Relaxed crystal structures

Sm3CdN (Pm-3m), relaxed in HSE06:
{"group": "Pm-3m", "cell": {"a": 4.95}, "sites": [["Sm", "3c", 0, 0.5, 0.5], ["Cd", "1a", 0, 0, 0], ["N", "1b", 0.5, 0.5, 0.5]]}

Ca3BiP (Pm-3m), relaxed in HSE06:
{"group": "Pm-3m", "cell": {"a": 5.411}, "sites": [["Ca", "3c", 0, 0.5, 0.5], ["Bi", "1a", 0, 0, 0], ["P", "1b", 0.5, 0.5, 0.5]]}
